Relaxed structures from a DFT study of these cases:
- the reaction C4H12NSi* + NH3 → C4H14N2Si + H* at a full inhibitor layer of bis(dimethylamino)dimethylsilane (bound by SiMe2(NMe2)2 + H* → SiC4H12N* + C2H7N; 0.7 per nm²) on methylated amorphous SiO2 (a model of SiOCH), with 2.8 Si-CH3 and 1.4 OH per nm²
- NH3 adsorbed on a full inhibitor layer of bis(dimethylamino)dimethylsilane (bound by SiMe2(NMe2)2 + H* → SiC4H12N* + C2H7N; 0.7 per nm²) on methylated amorphous SiO2 (a model of SiOCH), with 2.8 Si-CH3 and 1.4 OH per nm²

They can include metastable forms and reference structures, such as a clean host or a free molecule. Learned potentials proposed many of the starting structures, and made any amorphous part.

A slab (C8H34N2O56Si30), relaxed in r2SCAN+rVV10 with the first 34 atoms held:
130
Lattice="12.0481 0 0 -0.1842 12.0409 0 0 0 30" pbc="T T F"
H 6.495 8.504 6
H 1.397 2.37 6.221
H 5.891 4.253 6.189
H 11.44 11.547 6.235
O 0.269 11.591 6.618
O 0.771 2.226 6.933
O 8.161 3.645 7.092
H 10.633 4.226 7.212
Si 6.606 3.958 7.436
Si 6.571 8.685 7.449
Si 0.771 0.764 7.654
O 7.192 10.182 7.744
H 2.94 4.14 7.884
Si 9.444 3.98 8.027
O 5.941 2.668 8.148
O 7.549 7.546 8.092
O 5.076 8.57 8.086
O 2.237 0.405 8.21
O 6.488 5.182 8.481
O 9.145 0.083 8.704
O 11.695 0.874 8.784
O 9.067 5.368 8.81
O 3.884 10.753 8.875
O 9.703 2.679 8.951
Si 7.654 6.183 8.968
Si 7.948 10.878 9.001
Si 3.326 0.06 9.346
Si 10.2 1.178 9.301
Si 4.285 9.267 9.312
O 8.806 9.659 9.647
O 2.968 8.441 9.835
O 6.863 11.426 10.101
O 5.329 9.28 10.562
O 2.308 11.819 10.685
Si 3.019 4.301 9.329
O 3.021 5.895 9.463
O 4.472 1.164 9.662
Si 5.366 2.514 9.668
O 4.385 3.746 9.991
O 1.806 3.604 10.152
O 7.308 6.461 10.518
Si 2.851 7.023 10.577
O 6.533 2.626 10.809
O 10.33 1.089 10.902
Si 9.199 9.484 11.215
O 1.406 6.781 11.278
O 11.727 3.269 11.532
O 10.671 10.041 11.493
O 4.134 7.031 11.583
Si 1.297 3.317 11.663
O 9.022 7.968 11.718
Si 7.091 11.471 11.715
O 9.039 3.164 11.85
Si 10.465 2.342 11.918
Si 4.973 8.398 11.917
Si 7.585 2.413 12.028
Si 7.68 7.088 11.953
Si 2.002 0.293 12.131
O 7.942 0.849 12.053
O 8.164 10.345 12.098
O 1.962 1.93 12.214
O 0.314 11.833 12.345
O 6.412 7.96 12.516
O 1.685 4.575 12.649
Si 1.151 6.126 12.747
O 5.859 11.285 12.743
Si 11.42 10.617 12.804
O 3.988 9.249 12.869
O 8.009 5.961 13.036
O 11.69 6.119 13.348
O 0.248 9.36 13.311
O 2.74 11.615 13.255
O 10.751 1.84 13.41
O 7.075 2.766 13.526
H 9.226 3.888 13.746
O 1.918 7.181 13.73
H 4.834 3.609 13.838
O 10.389 11.265 13.89
Si 3.356 10.276 13.954
H 3.291 3.763 14.307
Si 1.123 8.482 14.356
Si 5.956 11.27 14.409
Si 10.314 0.728 14.502
N 4.209 3.473 14.625
O 9.16 4.268 14.632
Si 8.491 5.763 14.584
H 7.053 9.139 14.711
H 8.268 10.41 14.73
O 8.759 1.017 14.823
H 4.16 2.468 14.765
O 6.204 0.755 14.923
Si 7.372 1.884 14.912
Si 11.3 6.457 14.933
O 2.268 9.494 14.875
O 4.522 10.73 14.949
O 9.711 6.79 14.969
C 7.263 10.154 15.054
O 0.064 7.825 15.39
H 6.222 5.43 15.453
H 2.264 0.467 15.612
H 11.443 4.131 15.729
C 7.084 6.044 15.724
H 6.782 7.093 15.665
O 11.182 0.95 15.818
H 0.892 5.038 16.044
C 11.848 5.093 16.041
H 7.227 10.159 16.146
H 1.904 2.085 16.225
C 1.912 1.022 16.484
C 7.22 2.787 16.497
H 6.303 3.377 16.512
H 8.074 3.421 16.716
H 7.346 5.835 16.762
H 9.872 10.845 16.908
Si 0.203 0.509 16.987
H 10.604 9.241 16.964
H 11.53 5.285 17.069
N -0.084 10.835 17.136
H 2.644 0.891 17.283
H 7.139 2.027 17.279
C 10.654 10.25 17.384
H 0.945 9.052 17.528
H 1.951 10.499 17.538
C 0.973 10.106 17.818
H 11.751 2.505 18.362
C 11.702 1.424 18.513
H 10.422 10.186 18.459
H 10.669 1.172 18.767
H 0.877 10.149 18.915
H 0.279 1.178 19.374

A slab (C8H34N2O56Si30), relaxed in r2SCAN+rVV10 with the first 34 atoms held:
130
Lattice="12.0481 0 0 -0.1842 12.0409 0 0 0 30" pbc="T T F"
H 6.495 8.504 6
H 1.397 2.37 6.221
H 5.891 4.253 6.189
H 11.44 11.547 6.235
O 0.269 11.591 6.618
O 0.771 2.226 6.933
O 8.161 3.645 7.092
H 10.633 4.226 7.212
Si 6.606 3.958 7.436
Si 6.571 8.685 7.449
Si 0.771 0.764 7.654
O 7.192 10.182 7.744
H 2.94 4.14 7.884
Si 9.444 3.98 8.027
O 5.941 2.668 8.148
O 7.549 7.546 8.092
O 5.076 8.57 8.086
O 2.237 0.405 8.21
O 6.488 5.182 8.481
O 9.145 0.083 8.704
O 11.695 0.874 8.784
O 9.067 5.368 8.81
O 3.884 10.753 8.875
O 9.703 2.679 8.951
Si 7.654 6.183 8.968
Si 7.948 10.878 9.001
Si 3.326 0.06 9.346
Si 10.2 1.178 9.301
Si 4.285 9.267 9.312
O 8.806 9.659 9.647
O 2.968 8.441 9.835
O 6.863 11.426 10.101
O 5.329 9.28 10.562
O 2.308 11.819 10.685
Si 3.015 4.302 9.328
O 3.017 5.897 9.464
O 4.474 1.163 9.661
Si 5.364 2.514 9.668
O 4.38 3.744 9.99
O 1.796 3.61 10.146
O 7.306 6.464 10.516
Si 2.849 7.023 10.58
O 6.535 2.626 10.806
O 10.327 1.091 10.904
Si 9.203 9.487 11.216
O 1.407 6.785 11.29
O 11.728 3.265 11.543
O 10.674 10.046 11.498
O 4.134 7.031 11.583
Si 1.3 3.317 11.661
O 9.019 7.972 11.719
Si 7.094 11.47 11.713
Si 10.464 2.341 11.925
O 9.036 3.162 11.863
Si 7.674 7.095 11.95
Si 4.966 8.402 11.918
Si 7.578 2.413 12.031
Si 2.012 0.295 12.135
O 7.938 0.849 12.06
O 8.172 10.352 12.1
O 1.974 1.93 12.194
O 0.322 11.838 12.35
O 6.407 7.967 12.516
O 1.692 4.57 12.647
O 5.861 11.274 12.737
Si 1.16 6.117 12.756
Si 11.431 10.62 12.806
O 3.971 9.248 12.865
O 7.999 5.967 13.034
O 0.259 9.36 13.31
O 2.759 11.621 13.251
O 10.749 1.836 13.419
O 11.703 6.109 13.369
O 7.063 2.755 13.531
O 1.93 7.175 13.736
H 9.207 3.894 13.77
O 10.408 11.264 13.909
Si 3.352 10.281 13.958
Si 1.135 8.478 14.353
Si 5.968 11.24 14.4
Si 10.323 0.728 14.518
Si 8.49 5.787 14.578
H 7.118 9.128 14.606
O 9.133 4.284 14.651
O 8.765 1.02 14.849
H 2.829 2.062 14.845
H 8.293 10.422 14.785
O 6.219 0.72 14.932
Si 7.363 1.869 14.904
H 1.09 2.376 14.938
Si 11.296 6.476 14.943
O 9.708 6.817 14.946
O 2.267 9.497 14.882
O 4.543 10.693 14.944
C 7.279 10.12 15.031
H 6.206 5.536 15.43
O 0.067 7.84 15.389
C 1.976 2.136 15.527
C 7.092 6.098 15.728
H 6.838 7.159 15.703
O 11.169 0.95 15.847
H 11.377 4.169 15.804
H 0.833 5.053 16.125
C 11.792 5.133 16.095
H 7.177 10.047 16.116
N 1.798 0.879 16.235
H 2.174 2.981 16.208
H 3.866 0.557 16.376
C 7.183 2.794 16.479
H 6.311 3.447 16.456
H 11.746 10.202 16.493
H 8.063 3.381 16.729
H 7.339 5.841 16.759
Si 0.264 0.549 16.968
C 2.984 0.564 17.02
H 11.454 5.363 17.108
H 8.829 0.195 17.248
H 7.013 2.055 17.266
C -0.076 10.791 17.385
H 2.716 11.616 17.472
H 3.164 1.298 17.823
H 0.827 10.372 17.832
H 11.148 10.658 18.089
H 8.277 10.912 18.119
H -0.015 2.691 18.173
N 8.638 11.856 18.188
C 11.987 1.633 18.443
H 8.139 0.347 18.714
H 10.999 1.419 18.855
H 0.677 1.457 19.231

A slab (C8H31NO56Si30), relaxed in r2SCAN+rVV10 with the first 34 atoms held:
126
Lattice="12.0481 0 0 -0.1842 12.0409 0 0 0 30" pbc="T T F"
H 6.495 8.504 6
H 1.397 2.37 6.221
H 5.891 4.253 6.189
H 11.44 11.547 6.235
O 0.269 11.591 6.618
O 0.771 2.226 6.933
O 8.161 3.645 7.092
H 10.633 4.226 7.212
Si 6.606 3.958 7.436
Si 6.571 8.685 7.449
Si 0.771 0.764 7.654
O 7.192 10.182 7.744
H 2.94 4.14 7.884
Si 9.444 3.98 8.027
O 5.941 2.668 8.148
O 7.549 7.546 8.092
O 5.076 8.57 8.086
O 2.237 0.405 8.21
O 6.488 5.182 8.481
O 9.145 0.083 8.704
O 11.695 0.874 8.784
O 9.067 5.368 8.81
O 3.884 10.753 8.875
O 9.703 2.679 8.951
Si 7.654 6.183 8.968
Si 7.948 10.878 9.001
Si 3.326 0.06 9.346
Si 10.2 1.178 9.301
Si 4.285 9.267 9.312
O 8.806 9.659 9.647
O 2.968 8.441 9.835
O 6.863 11.426 10.101
O 5.329 9.28 10.562
O 2.308 11.819 10.685
Si 3.015 4.298 9.33
O 3.009 5.893 9.466
O 4.472 1.164 9.662
Si 5.366 2.515 9.669
O 4.385 3.747 9.989
O 1.805 3.594 10.15
O 7.309 6.461 10.517
Si 2.848 7.023 10.578
O 6.534 2.627 10.81
O 10.326 1.09 10.903
Si 9.202 9.485 11.214
O 1.405 6.791 11.287
O 11.727 3.266 11.535
O 10.676 10.037 11.49
O 4.136 7.029 11.579
Si 1.299 3.314 11.666
O 9.022 7.97 11.718
Si 7.091 11.469 11.715
Si 10.465 2.34 11.921
O 9.037 3.161 11.863
Si 4.971 8.396 11.915
Si 7.578 2.413 12.035
Si 7.679 7.091 11.952
Si 2.005 0.292 12.133
O 7.935 0.848 12.059
O 8.169 10.349 12.098
O 1.963 1.927 12.217
O 0.318 11.828 12.346
O 6.411 7.96 12.516
O 1.689 4.574 12.642
Si 1.157 6.121 12.75
O 5.86 11.274 12.744
Si 11.425 10.61 12.801
O 3.983 9.244 12.868
O 8.011 5.967 13.038
O 0.252 9.352 13.308
O 2.741 11.611 13.256
O 10.755 1.831 13.41
O 11.697 6.116 13.355
O 7.071 2.759 13.537
H 9.214 3.882 13.747
O 1.925 7.175 13.737
O 10.394 11.255 13.891
Si 3.356 10.273 13.954
Si 1.128 8.479 14.355
Si 5.96 11.253 14.41
Si 10.323 0.718 14.502
O 9.167 4.273 14.629
Si 8.504 5.768 14.578
H 7.065 9.122 14.685
H 8.273 10.398 14.737
O 8.77 1.011 14.829
O 6.219 0.733 14.934
Si 7.376 1.866 14.908
Si 11.307 6.458 14.937
O 2.267 9.495 14.878
O 9.718 6.795 14.971
C 7.266 10.131 15.047
O 4.527 10.716 14.95
H 6.23 5.466 15.431
O 0.069 7.827 15.393
H 2.298 0.384 15.729
H 11.44 4.135 15.744
C 7.1 6.053 15.728
H 6.819 7.108 15.695
O 11.196 0.937 15.814
H 0.886 5.04 16.065
C 11.843 5.098 16.056
H 7.22 10.119 16.139
H 1.915 2.026 16.241
C 7.237 2.77 16.498
H 6.324 3.362 16.545
C 1.91 0.979 16.556
H 8.092 3.408 16.702
H 7.352 5.81 16.76
H 10.551 9.246 16.931
H 9.832 10.857 16.921
Si 0.181 0.492 17.014
H 11.516 5.295 17.08
N -0.128 10.822 17.175
H 7.174 2.009 17.28
H 2.607 0.886 17.392
C 10.604 10.24 17.386
H 0.895 9.028 17.532
H 1.899 10.475 17.603
C 0.917 10.073 17.853
H 11.695 2.509 18.347
C 11.647 1.431 18.515
H 10.358 10.141 18.455
H 10.61 1.18 18.753
H 0.801 10.085 18.949
H 0.207 1.202 19.394

A slab (C4H20O56Si29), relaxed in r2SCAN+rVV10 with the first 34 atoms held:
109
Lattice="12.0481 0 0 -0.1842 12.0409 0 0 0 30" pbc="T T F"
H 6.495 8.504 6
H 1.397 2.37 6.221
H 5.891 4.253 6.189
H 11.44 11.547 6.235
O 0.269 11.591 6.618
O 0.771 2.226 6.933
O 8.161 3.645 7.092
H 10.633 4.226 7.212
Si 6.606 3.958 7.436
Si 6.571 8.685 7.449
Si 0.771 0.764 7.654
O 7.192 10.182 7.744
H 2.94 4.14 7.884
Si 9.444 3.98 8.027
O 5.941 2.668 8.148
O 7.549 7.546 8.092
O 5.076 8.57 8.086
O 2.237 0.405 8.21
O 6.488 5.182 8.481
O 9.145 0.083 8.704
O 11.695 0.874 8.784
O 9.067 5.368 8.81
O 3.884 10.753 8.875
O 9.703 2.679 8.951
Si 7.654 6.183 8.968
Si 7.948 10.878 9.001
Si 3.326 0.06 9.346
Si 10.2 1.178 9.301
Si 4.285 9.267 9.312
O 8.806 9.659 9.647
O 2.968 8.441 9.835
O 6.863 11.426 10.101
O 5.329 9.28 10.562
O 2.308 11.819 10.685
Si 3.015 4.297 9.332
O 3.009 5.892 9.472
O 4.473 1.164 9.663
Si 5.368 2.514 9.67
O 4.384 3.745 9.99
O 1.802 3.595 10.153
O 7.305 6.465 10.516
Si 2.849 7.024 10.582
O 6.538 2.627 10.81
O 10.325 1.084 10.903
Si 9.202 9.48 11.211
O 1.409 6.796 11.296
O 11.728 3.256 11.549
O 10.683 10.025 11.468
O 4.136 7.034 11.584
Si 1.3 3.316 11.67
O 9.018 7.968 11.72
Si 7.093 11.466 11.715
Si 10.47 2.326 11.933
O 9.044 3.151 11.876
Si 4.967 8.403 11.919
Si 7.579 2.411 12.039
Si 7.672 7.092 11.952
Si 2.008 0.296 12.131
O 7.932 0.845 12.064
O 8.182 10.354 12.096
O 1.967 1.929 12.219
O 0.318 11.831 12.332
O 6.408 7.968 12.517
O 1.689 4.575 12.644
O 5.864 11.261 12.744
Si 1.161 6.122 12.758
Si 11.441 10.597 12.772
O 3.971 9.25 12.867
O 7.997 5.964 13.035
O 0.284 9.348 13.27
O 2.736 11.623 13.265
O 10.766 1.799 13.418
O 11.702 6.128 13.362
O 7.073 2.758 13.54
H 9.215 3.894 13.74
O 1.937 7.171 13.747
O 10.417 11.224 13.883
Si 3.353 10.283 13.957
Si 1.136 8.478 14.344
Si 5.966 11.245 14.41
Si 10.317 0.681 14.5
O 9.169 4.282 14.624
Si 8.5 5.774 14.575
H 7.052 9.109 14.712
H 8.274 10.372 14.722
O 8.78 1.013 14.838
O 6.228 0.726 14.926
Si 7.381 1.865 14.911
Si 11.299 6.487 14.94
O 2.254 9.512 14.881
O 4.529 10.715 14.949
O 9.708 6.814 14.951
C 7.27 10.123 15.051
H 6.232 5.465 15.439
O 0.056 7.865 15.379
C 7.102 6.053 15.732
H 6.82 7.107 15.705
H 11.425 4.179 15.784
O 11.16 0.846 15.872
H 11.948 0.315 15.992
H 0.875 5.081 16.084
C 11.832 5.145 16.078
H 7.242 10.134 16.144
C 7.238 2.77 16.497
H 6.324 3.363 16.537
H 8.092 3.409 16.699
H 7.362 5.806 16.761
H 11.512 5.361 17.1
H 7.172 2.014 17.283
